Relaxed point defects in Sc2Te3 (Fddd)

Each is one defect in a periodic cell, named by the atoms that it adds and removes. Nearby atoms may have rearranged, and its site needn't be the most stable one. Unless it was free, the lattice is the bulk crystal's, which may come from another functional.

One Te vacancy (Sc24Te35, charge +2), relaxed in r2SCAN+rVV10:
59
Lattice="11.6614 0 0 5.8307 0 -12.3421 5.8307 12.3811 0" pbc="T T T"
Sc 7.244 1.018 -11.261
Te 10.205 1.057 -11.334
Te 16.001 1.054 -11.332
Te 10.296 5.147 -11.342
Te 16.006 5.148 -11.314
Te 10.214 9.28 -11.319
Te 16.031 9.274 -11.314
Sc 18.954 9.286 -11.305
Sc 13.164 5.378 -11.067
Te 7.291 3.137 -9.251
Sc 10.208 3.111 -9.258
Te 13.129 3.097 -9.315
Sc 16.082 7.229 -9.252
Te 18.968 7.192 -9.28
Te 13.124 11.319 -9.274
Sc 10.201 11.371 -9.296
Sc 16.042 11.355 -9.265
Te 18.948 11.428 -9.32
Sc 16.039 3.094 -9.215
Sc 10.187 7.245 -9.241
Te 13.139 7.363 -9.127
Sc 7.304 1.036 -7.267
Sc 18.973 9.359 -7.312
Te 4.387 1.021 -7.192
Te 10.223 1.027 -7.216
Sc 13.142 5.13 -7.194
Te 10.212 5.17 -7.202
Te 16.059 5.152 -7.171
Te 10.212 9.307 -7.213
Te 16.07 9.292 -7.218
Te 13.123 11.211 -5.262
Te 7.288 7.306 -5.225
Sc 4.386 3.072 -5.086
Te 13.127 3.077 -5.134
Sc 10.236 7.239 -5.14
Te 13.151 7.2 -5.125
Sc 16.064 11.325 -5.138
Te 18.983 11.354 -5.14
Te 7.309 3.027 -5.041
Sc 7.282 0.753 -3.281
Sc 7.318 5.343 -3.339
Sc 13.081 0.993 -3.09
Te 10.146 1.055 -3.085
Te 10.172 5.106 -3.094
Sc 13.101 5.158 -3.11
Sc 13.123 9.231 -3.053
Te 16.046 9.241 -3.094
Sc 7.289 9.316 -3.069
Te 10.208 9.308 -3.091
Te 4.394 1.034 -2.99
Te 4.431 5.111 -2.993
Te 7.28 7.111 -1.078
Sc 10.2 7.22 -1.065
Sc 16.022 11.333 -1.064
Sc 4.059 3.077 -0.986
Te 12.941 3.087 -1.032
Te 13.129 7.193 -1.025
Te 7.281 11.334 -1.019
Te 13.097 11.37 -1.048

One Sc vacancy (Sc23Te36, charge -3), relaxed in r2SCAN+rVV10:
59
Lattice="11.6614 0 0 5.8307 0 -12.3421 5.8307 12.3811 0" pbc="T T T"
Sc 13.092 5.125 -11.358
Sc 18.982 9.319 -11.356
Sc 7.293 1.026 -11.296
Te 10.211 1.03 -11.305
Te 16.036 1.03 -11.307
Te 10.17 5.154 -11.309
Te 16.034 5.164 -11.314
Te 10.238 9.289 -11.306
Te 16.038 9.275 -11.313
Sc 10.191 3.1 -9.273
Te 13.114 3.075 -9.259
Sc 10.203 7.216 -9.267
Te 13.116 7.24 -9.268
Sc 16.037 7.22 -9.265
Te 18.953 7.199 -9.271
Sc 10.222 11.347 -9.269
Te 18.959 11.373 -9.259
Te 7.285 3.089 -9.243
Sc 16.039 3.09 -9.245
Te 13.127 11.348 -9.241
Sc 16.034 11.344 -9.246
Te 4.362 1.023 -7.208
Te 10.214 1.033 -7.212
Te 16.02 5.15 -7.217
Te 10.196 5.161 -7.21
Sc 13.122 5.165 -7.228
Te 10.214 9.275 -7.211
Te 16.049 9.288 -7.218
Sc 18.95 9.28 -7.23
Sc 7.29 1.031 -7.09
Te 7.248 3.132 -5.161
Te 13.116 3.11 -5.158
Te 13.157 11.315 -5.153
Te 18.95 11.334 -5.158
Sc 4.399 3.044 -5.06
Te 7.299 7.23 -5.136
Sc 10.205 7.22 -5.114
Te 13.11 7.214 -5.136
Sc 16.004 11.405 -5.057
Te 4.356 0.994 -3.084
Sc 13.123 1.031 -3.065
Te 10.226 1.068 -3.079
Sc 7.266 5.049 -3.087
Te 10.2 5.129 -3.094
Sc 13.109 5.147 -3.11
Te 4.355 5.198 -3.093
Te 16.051 9.245 -3.094
Sc 7.296 9.297 -3.111
Te 10.206 9.314 -3.092
Sc 13.138 9.39 -3.084
Sc 4.402 3.045 -1.12
Te 7.291 7.219 -1.067
Sc 10.201 7.222 -1.07
Te 13.113 7.225 -1.064
Sc 16.008 11.393 -1.118
Te 7.272 3.09 -1.025
Te 13.117 3.111 -1.013
Te 7.293 11.333 -1.014
Te 13.137 11.351 -1.027

One interstitial Te atom (Sc24Te37, charge -2), loosely relaxed in r2SCAN+rVV10:
61
Lattice="11.6614 0 0 5.8307 0 -12.3421 5.8307 12.3811 0" pbc="T T T"
Te 16.534 9.653 -11.443
Sc 7.325 0.983 -11.287
Te 16.069 0.999 -11.324
Te 10.242 1.08 -11.305
Te 10.202 5.2 -11.305
Te 16.044 5.163 -11.311
Te 13.848 8.268 -11.339
Sc 19.212 9.217 -11.253
Te 10.382 9.254 -11.293
Sc 13.122 5.463 -11.242
Sc 15.854 7.425 -9.453
Te 7.287 3.079 -9.277
Sc 10.218 3.131 -9.269
Te 13.119 3.098 -9.339
Sc 16.014 3.101 -9.256
Te 18.922 7.164 -9.26
Sc 10.275 11.314 -9.282
Te 13.204 11.299 -9.263
Sc 10.156 7.156 -9.157
Sc 16.167 11.411 -9.235
Te 19.075 11.388 -9.231
Te 12.992 7.139 -8.647
Sc 7.293 0.971 -7.27
Sc 18.981 9.257 -7.256
Te 4.379 1.005 -7.234
Te 10.225 1.052 -7.195
Te 16.022 5.133 -7.23
Te 10.21 9.281 -7.158
Te 16.063 9.316 -7.24
Sc 13.113 4.915 -7.099
Te 10.144 5.062 -7.135
Te 7.288 2.983 -5.229
Sc 4.37 3.067 -5.161
Te 7.297 7.171 -5.245
Te 18.948 11.356 -5.165
Te 13.098 2.985 -5.064
Sc 10.194 7.179 -5.089
Te 13.123 11.33 -5.132
Sc 16.036 11.353 -5.129
Te 13.114 7.143 -5.044
Sc 7.356 4.946 -3.244
Sc 7.273 9.243 -3.212
Te 4.4 0.988 -3.088
Sc 7.317 1.012 -3.066
Te 10.233 1.038 -3.075
Te 4.345 5.113 -3.147
Sc 13.104 9.233 -3.052
Te 16.016 9.247 -3.148
Te 10.166 9.314 -3.101
Sc 13.13 0.989 -3.026
Te 10.205 5.147 -3.014
Sc 13.11 5.11 -3.046
Te 6.938 6.988 -1.508
Sc 4.41 3.099 -1.077
Te 7.334 11.314 -1.072
Sc 16.079 11.302 -1.054
Te 7.311 3.089 -1.025
Te 13.141 3.061 -0.992
Te 13.04 7.209 -1.016
Sc 9.981 7.337 -0.952
Te 13.219 11.338 -1.049

Te in place of one Sc atom (Sc23Te37, charge +1), relaxed in r2SCAN+rVV10:
60
Lattice="11.6614 0 0 5.8307 0 -12.3421 5.8307 12.3811 0" pbc="T T T"
Te 10.251 1.046 -11.293
Te 15.968 1.017 -11.301
Te 16.043 5.141 -11.323
Te 10.202 5.158 -11.321
Sc 13.119 5.176 -11.308
Te 10.198 9.29 -11.32
Te 16.019 9.304 -11.328
Sc 18.942 9.267 -11.317
Te 7.277 1.032 -11.177
Sc 10.272 3.129 -9.252
Te 13.122 3.069 -9.263
Sc 10.193 7.219 -9.272
Sc 16.028 7.224 -9.309
Te 18.94 7.179 -9.28
Te 13.112 7.266 -9.28
Te 18.938 11.378 -9.269
Te 7.294 3.142 -9.222
Sc 15.975 3.12 -9.221
Sc 10.129 11.315 -9.247
Te 13.107 11.288 -9.218
Sc 16.084 11.321 -9.222
Te 4.369 1.033 -7.204
Te 10.201 1.028 -7.205
Te 10.191 5.162 -7.209
Sc 13.118 5.19 -7.233
Te 16.041 5.175 -7.215
Te 10.201 9.279 -7.209
Te 16.012 9.272 -7.215
Sc 18.938 9.265 -7.235
Sc 7.288 1.025 -7.146
Te 13.11 3.111 -5.173
Te 7.275 7.203 -5.169
Te 13.111 7.25 -5.168
Te 13.102 11.331 -5.151
Te 18.947 11.335 -5.166
Sc 4.365 3.098 -5.126
Te 7.294 3.115 -5.15
Sc 10.197 7.225 -5.109
Sc 16.031 11.353 -5.124
Te 4.373 1.005 -3.103
Sc 7.277 1.036 -3.114
Sc 13.108 1.03 -3.116
Te 10.186 1.065 -3.103
Te 10.203 5.127 -3.092
Te 4.377 5.209 -3.11
Sc 7.287 5.168 -3.072
Sc 13.115 5.187 -3.146
Te 16.015 9.236 -3.12
Sc 7.283 9.255 -3.139
Te 10.187 9.317 -3.089
Sc 13.105 9.279 -3.071
Sc 4.386 3.122 -1.106
Te 13.144 3.118 -1.092
Sc 10.196 7.221 -1.066
Te 7.25 11.34 -1.089
Sc 16.008 11.32 -1.116
Te 7.299 3.09 -1.04
Te 7.276 7.234 -1.04
Te 13.118 7.21 -1.038
Te 13.094 11.356 -1.041

Te in place of one Sc atom (Sc23Te37, charge -1), relaxed in r2SCAN+rVV10:
60
Lattice="11.6614 0 0 5.8307 0 -12.3421 5.8307 12.3811 0" pbc="T T T"
Sc 7.323 1.042 -11.302
Te 10.265 1.008 -11.322
Te 16.062 1.031 -11.322
Te 10.206 5.127 -11.331
Te 16.066 5.225 -11.267
Te 10.201 9.263 -11.312
Te 16.027 9.285 -11.3
Sc 13.089 5.302 -11.165
Sc 18.951 9.24 -11.237
Sc 10.235 3.102 -9.285
Sc 16.061 3.109 -9.275
Sc 10.181 7.18 -9.257
Sc 10.214 11.33 -9.288
Te 13.131 11.311 -9.283
Te 7.309 3.099 -9.205
Te 13.134 3.097 -9.238
Te 18.941 7.16 -9.217
Sc 16.03 7.251 -9.237
Sc 16.052 11.336 -9.233
Te 18.962 11.375 -9.244
Te 13.109 7.33 -9.144
Te 4.366 1.033 -7.286
Sc 7.298 0.953 -7.207
Te 10.203 1.027 -7.213
Te 10.185 5.143 -7.187
Sc 13.11 5.16 -7.195
Te 16.031 5.153 -7.198
Te 10.21 9.274 -7.214
Te 16.042 9.285 -7.191
Sc 18.941 9.29 -7.217
Sc 4.282 3.076 -5.179
Te 13.121 11.278 -5.194
Te 18.886 11.342 -5.151
Te 13.028 3.117 -5.129
Te 7.303 7.22 -5.133
Sc 10.223 7.238 -5.116
Te 13.146 7.2 -5.114
Sc 15.969 11.362 -5.075
Te 7.2 3.062 -5.046
Te 4.041 0.735 -3.494
Te 10.12 1.029 -3.075
Te 4.415 5.09 -3.078
Sc 13.142 5.147 -3.058
Te 10.235 5.157 -3.085
Te 16.04 9.226 -3.083
Sc 7.277 9.309 -3.11
Te 10.206 9.312 -3.083
Sc 13.129 9.309 -3.109
Sc 12.915 1.063 -3.026
Sc 7.336 5.241 -3.01
Te 6.709 1.304 -2.723
Sc 4.64 2.852 -1.244
Sc 16.032 11.344 -1.072
Te 13.267 3.093 -1.003
Sc 10.22 7.242 -1.042
Te 13.133 7.233 -1.03
Te 7.289 7.3 -0.998
Te 7.281 11.346 -1.018
Te 13.12 11.266 -0.97
Te 7.627 3.373 -0.839

Te in place of one Sc atom (Sc23Te37, charge -3), loosely relaxed in r2SCAN+rVV10:
60
Lattice="11.6614 0 0 5.8307 0 -12.3421 5.8307 12.3811 0" pbc="T T T"
Sc 7.354 1.012 -11.307
Te 10.281 1.045 -11.276
Te 16.093 1.046 -11.33
Te 16.078 5.213 -11.272
Sc 19.006 9.23 -11.284
Te 10.265 9.264 -11.278
Te 16.062 9.252 -11.279
Te 10.216 5.241 -11.216
Sc 13.125 5.287 -11.2
Te 7.334 3.112 -9.322
Sc 16.083 3.145 -9.281
Te 13.159 11.347 -9.255
Sc 10.256 11.373 -9.282
Te 18.987 11.353 -9.254
Sc 10.233 3.105 -9.23
Te 13.146 3.118 -9.231
Te 18.992 7.141 -9.223
Sc 16.066 7.215 -9.196
Sc 10.239 7.286 -9.162
Sc 16.066 11.35 -9.242
Te 13.155 7.33 -9.15
Te 4.401 1.098 -7.336
Sc 18.944 9.246 -7.25
Te 10.223 1.03 -7.194
Te 16.058 5.128 -7.179
Te 10.257 5.18 -7.17
Sc 13.18 5.173 -7.172
Te 16.045 9.29 -7.2
Sc 7.312 1.074 -7.145
Te 10.207 9.343 -7.144
Te 7.343 3.295 -5.38
Te 13.074 11.287 -5.19
Te 18.741 11.276 -5.218
Te 13.177 3.094 -5.143
Te 7.334 7.231 -5.132
Sc 10.247 7.227 -5.094
Te 13.158 7.217 -5.095
Sc 15.863 11.383 -5.056
Sc 4.499 2.891 -4.908
Te 3.845 0.218 -3.946
Te 10.077 1.047 -3.064
Sc 12.891 0.985 -3.093
Sc 7.337 5.08 -3.111
Te 10.262 5.114 -3.093
Sc 13.172 5.122 -3.105
Te 4.416 5.201 -3.08
Te 16.027 9.237 -3.076
Sc 7.267 9.268 -3.1
Sc 13.132 9.367 -3.059
Te 10.204 9.24 -3.027
Te 5.83 1.454 -2.601
Te 13.295 3.027 -1.085
Te 7.306 7.234 -1.061
Sc 16.015 11.364 -1.073
Sc 10.231 7.189 -1.037
Te 13.132 7.189 -1.041
Te 7.297 11.321 -1.03
Sc 4.56 3.242 -0.923
Te 7.537 3.321 -0.855
Te 13.177 11.236 -0.923

Te in place of one Sc atom (Sc23Te37, charge -2, atomic moments summing to 0.6 μB), loosely relaxed in r2SCAN+rVV10:
60
Lattice="11.6614 0 0 5.8307 0 -12.3421 5.8307 12.3811 0" pbc="T T T"
Sc 7.351 1.027 -11.31
Te 10.286 1.04 -11.31
Te 16.096 1.053 -11.336
Te 16.092 5.217 -11.265
Sc 19.001 9.242 -11.285
Te 10.256 9.263 -11.291
Te 16.057 9.257 -11.28
Te 10.224 5.224 -11.235
Sc 13.135 5.288 -11.184
Te 7.342 3.105 -9.252
Sc 16.089 3.14 -9.277
Te 13.159 11.33 -9.283
Sc 16.075 11.338 -9.25
Sc 10.248 11.363 -9.3
Te 18.985 11.357 -9.255
Sc 10.247 3.099 -9.239
Te 13.152 3.111 -9.229
Te 18.988 7.147 -9.228
Sc 16.063 7.222 -9.201
Sc 10.229 7.275 -9.174
Te 13.152 7.326 -9.139
Te 4.397 1.081 -7.348
Sc 18.95 9.248 -7.252
Sc 7.31 0.992 -7.18
Te 10.215 1.022 -7.204
Te 16.057 5.124 -7.168
Te 10.227 5.163 -7.175
Sc 13.164 5.167 -7.174
Te 10.21 9.332 -7.155
Te 16.055 9.292 -7.197
Te 7.265 3.17 -5.199
Te 13.088 11.26 -5.212
Te 18.773 11.282 -5.196
Te 13.098 3.105 -5.137
Te 7.322 7.214 -5.131
Sc 10.237 7.224 -5.097
Te 13.151 7.214 -5.099
Sc 15.882 11.376 -5.057
Sc 4.377 2.958 -4.996
Te 3.887 0.266 -3.959
Te 10.086 1.05 -3.071
Sc 12.896 1.002 -3.081
Te 10.245 5.123 -3.083
Sc 13.156 5.141 -3.092
Te 4.407 5.182 -3.079
Te 16.026 9.237 -3.077
Sc 7.262 9.269 -3.097
Sc 13.127 9.351 -3.058
Sc 7.339 5.176 -3.029
Te 10.198 9.25 -3.036
Te 5.975 1.464 -2.709
Te 13.33 3.041 -1.073
Sc 16.01 11.369 -1.077
Sc 10.238 7.201 -1.03
Te 13.136 7.192 -1.034
Te 7.305 7.272 -1.016
Te 7.293 11.335 -1.034
Sc 4.611 3.223 -0.939
Te 13.159 11.248 -0.937
Te 7.575 3.342 -0.845

Sc in place of one Te atom (Sc25Te35, charge +1), relaxed in r2SCAN+rVV10:
60
Lattice="11.6614 0 0 5.8307 0 -12.3421 5.8307 12.3811 0" pbc="T T T"
Te 10.209 5.148 -11.353
Te 10.22 1.043 -11.332
Te 15.953 1.05 -11.323
Te 16.013 5.148 -11.32
Sc 13.085 5.233 -11.255
Te 10.186 9.287 -11.309
Te 15.992 9.279 -11.301
Sc 18.918 9.289 -11.283
Sc 7.288 0.992 -11.24
Sc 10.185 3.114 -9.28
Te 13.112 3.072 -9.319
Sc 10.176 7.207 -9.257
Te 18.934 7.179 -9.274
Te 13.111 7.261 -9.251
Te 13.084 11.312 -9.268
Te 18.926 11.388 -9.263
Te 7.262 3.121 -9.249
Sc 16.048 7.262 -9.218
Sc 10.157 11.307 -9.223
Sc 16.021 11.358 -9.244
Sc 16.014 3.1 -9.143
Te 4.332 1.013 -7.182
Sc 7.262 1.031 -7.223
Te 10.184 1.045 -7.205
Sc 13.103 5.145 -7.241
Te 10.181 5.156 -7.203
Te 16.036 5.174 -7.168
Te 10.2 9.286 -7.207
Te 15.996 9.292 -7.201
Sc 18.916 9.275 -7.23
Sc 10.183 7.247 -5.169
Te 13.1 7.233 -5.162
Te 13.099 11.334 -5.16
Sc 16.046 11.348 -5.163
Sc 4.369 3.092 -5.085
Te 7.279 3.076 -5.093
Te 13.105 3.099 -5.136
Te 7.27 7.194 -5.129
Te 18.963 11.342 -5.148
Sc 7.225 0.964 -3.14
Sc 13.093 0.997 -3.105
Te 10.148 1.079 -3.092
Te 10.172 5.117 -3.096
Sc 7.24 5.172 -3.097
Sc 13.132 5.206 -3.144
Sc 7.275 9.295 -3.091
Te 10.192 9.309 -3.111
Sc 13.109 9.285 -3.076
Te 16.024 9.261 -3.121
Te 4.358 1.019 -3.038
Te 4.371 5.159 -3.022
Sc 10.193 7.287 -1.066
Sc 16.013 11.281 -1.077
Sc 4.303 3.078 -1.024
Sc 10.162 3.099 -1.029
Te 13.065 3.122 -1.004
Te 7.271 7.206 -1.043
Te 13.109 7.227 -1.041
Te 7.263 11.356 -1.027
Te 13.095 11.378 -1.028

Sc in place of one Te atom (Sc25Te35, charge +3), relaxed in r2SCAN+rVV10:
60
Lattice="11.6614 0 0 5.8307 0 -12.3421 5.8307 12.3811 0" pbc="T T T"
Te 10.187 1.044 -11.339
Te 15.943 1.048 -11.324
Te 10.178 5.15 -11.35
Te 15.978 5.139 -11.327
Te 10.169 9.286 -11.306
Te 15.976 9.286 -11.306
Sc 18.901 9.287 -11.291
Sc 7.273 0.99 -11.244
Sc 13.049 5.234 -11.235
Te 7.235 3.12 -9.266
Sc 10.165 3.103 -9.263
Te 13.079 3.066 -9.322
Te 18.899 7.174 -9.273
Te 13.085 7.269 -9.252
Te 13.062 11.308 -9.263
Sc 15.994 11.366 -9.253
Te 18.905 11.384 -9.266
Sc 10.139 7.213 -9.248
Sc 16.005 7.266 -9.227
Sc 10.134 11.312 -9.234
Sc 15.99 3.094 -9.144
Sc 18.904 9.283 -7.25
Te 4.319 1.008 -7.183
Sc 7.248 1.038 -7.232
Te 10.167 1.035 -7.201
Sc 13.075 5.143 -7.24
Te 10.149 5.155 -7.207
Te 15.996 5.18 -7.181
Te 10.169 9.286 -7.205
Te 15.981 9.289 -7.204
Te 7.243 7.212 -5.151
Sc 10.153 7.243 -5.166
Te 13.064 7.233 -5.166
Te 13.066 11.338 -5.161
Sc 15.983 11.326 -5.169
Te 18.908 11.345 -5.157
Sc 4.332 3.09 -5.104
Te 7.247 3.075 -5.1
Te 13.074 3.095 -5.136
Sc 7.19 0.961 -3.146
Sc 13.092 0.983 -3.124
Te 10.121 1.084 -3.079
Te 10.157 5.113 -3.082
Sc 7.22 5.182 -3.138
Sc 13.125 5.205 -3.148
Sc 7.234 9.281 -3.087
Te 10.149 9.317 -3.116
Sc 13.065 9.281 -3.07
Te 15.982 9.255 -3.118
Te 4.333 1.024 -3.027
Te 4.357 5.163 -3.032
Sc 10.158 7.3 -1.068
Sc 15.976 11.273 -1.069
Sc 4.298 3.099 -1.02
Sc 10.132 3.103 -1.016
Te 13.037 3.097 -1.032
Te 7.246 7.169 -1.049
Te 13.074 7.219 -1.039
Te 7.231 11.351 -1.035
Te 13.062 11.374 -1.03

Sc in place of one Te atom (Sc25Te35, charge +5), relaxed in r2SCAN+rVV10:
60
Lattice="11.6614 0 0 5.8307 0 -12.3421 5.8307 12.3811 0" pbc="T T T"
Sc 7.3 0.861 -11.544
Te 16.084 1.017 -11.387
Te 10.202 9.254 -11.37
Te 16.025 9.282 -11.374
Sc 18.942 9.281 -11.378
Te 10.164 1.028 -11.345
Te 10.159 5.101 -11.305
Te 16.056 5.128 -11.328
Sc 13.104 5.171 -11.342
Sc 10.389 3.029 -9.363
Sc 15.853 3.03 -9.416
Sc 15.973 7.273 -9.354
Te 18.939 7.099 -9.303
Te 13.107 7.222 -9.252
Sc 10.242 7.257 -9.314
Sc 10.188 11.313 -9.324
Sc 16.024 11.318 -9.283
Te 13.11 11.371 -9.339
Te 18.94 11.37 -9.335
Te 13.121 3.041 -9.25
Te 4.449 1.087 -7.325
Te 10.112 1.055 -7.268
Te 10.151 5.099 -7.261
Te 16.083 5.08 -7.314
Sc 18.947 9.363 -7.302
Sc 13.122 5.173 -7.188
Te 10.203 9.266 -7.241
Te 16.037 9.263 -7.245
Sc 7.272 0.719 -7.082
Sc 7.275 5.313 -7.066
Te 7.308 3.067 -5.236
Te 13.107 3.072 -5.204
Te 13.153 7.193 -5.183
Te 18.981 11.338 -5.192
Sc 4.344 3.037 -5.094
Te 7.259 7.236 -5.124
Sc 10.262 7.246 -5.097
Te 13.116 11.236 -5.087
Sc 16.069 11.321 -5.146
Te 4.396 0.955 -3.129
Sc 7.312 0.967 -3.062
Te 10.205 1.037 -3.135
Sc 13.114 1.023 -3.145
Te 10.2 5.105 -3.139
Sc 13.12 5.113 -3.112
Te 4.384 5.17 -3.133
Te 16.045 9.21 -3.143
Sc 7.277 9.308 -3.097
Te 10.199 9.297 -3.113
Sc 7.294 5.103 -2.993
Sc 13.134 9.182 -3.027
Sc 4.37 3.073 -1.117
Te 7.266 7.214 -1.05
Sc 10.203 7.187 -1.098
Te 7.313 11.274 -1.097
Sc 16.011 11.302 -1.128
Te 7.308 3.039 -1.035
Te 13.105 3.062 -1.037
Te 13.128 7.138 -1.005
Te 13.099 11.322 -1.048

Sc in place of one Te atom (Sc25Te35, charge +4, atomic moments summing to 0.5 μB), relaxed in r2SCAN+rVV10:
60
Lattice="11.6614 0 0 5.8307 0 -12.3421 5.8307 12.3811 0" pbc="T T T"
Te 10.183 1.047 -11.336
Te 15.93 1.055 -11.323
Te 15.958 5.142 -11.319
Te 10.19 5.151 -11.344
Te 10.168 9.288 -11.307
Te 15.97 9.277 -11.306
Sc 18.898 9.291 -11.297
Sc 7.267 0.978 -11.224
Sc 13.045 5.301 -11.156
Te 7.234 3.127 -9.262
Te 13.082 3.078 -9.318
Te 18.903 7.178 -9.283
Te 13.057 11.302 -9.264
Sc 15.991 11.36 -9.254
Te 18.902 11.411 -9.291
Sc 10.164 3.109 -9.25
Sc 10.135 7.225 -9.245
Te 13.091 7.308 -9.204
Sc 16.025 7.269 -9.218
Sc 10.126 11.311 -9.236
Sc 15.99 3.102 -9.126
Sc 18.905 9.31 -7.282
Te 4.318 1.008 -7.18
Sc 7.245 1.038 -7.25
Te 10.167 1.034 -7.201
Sc 13.072 5.136 -7.22
Te 10.145 5.163 -7.197
Te 15.998 5.181 -7.164
Te 10.16 9.294 -7.205
Te 15.992 9.286 -7.206
Te 7.239 7.246 -5.18
Te 13.073 7.231 -5.159
Sc 10.163 7.255 -5.178
Te 13.069 11.272 -5.215
Sc 15.996 11.313 -5.187
Te 18.911 11.346 -5.154
Te 7.254 3.045 -5.068
Sc 4.332 3.085 -5.097
Te 13.074 3.092 -5.123
Sc 7.176 0.844 -3.225
Sc 13.128 5.221 -3.157
Sc 7.211 5.26 -3.227
Sc 13.097 0.961 -3.135
Te 10.106 1.083 -3.079
Te 10.15 5.105 -3.088
Sc 7.234 9.295 -3.074
Te 10.15 9.314 -3.117
Sc 13.064 9.261 -3.06
Te 15.985 9.252 -3.124
Te 4.331 1.026 -3.009
Te 4.366 5.147 -3.012
Te 7.241 7.148 -1.06
Sc 10.158 7.296 -1.071
Sc 15.971 11.267 -1.077
Sc 4.249 3.088 -0.995
Sc 10.21 3.096 -1.004
Te 13.053 3.103 -1.02
Te 13.08 7.207 -1.035
Te 7.227 11.349 -1.029
Te 13.054 11.38 -1.042
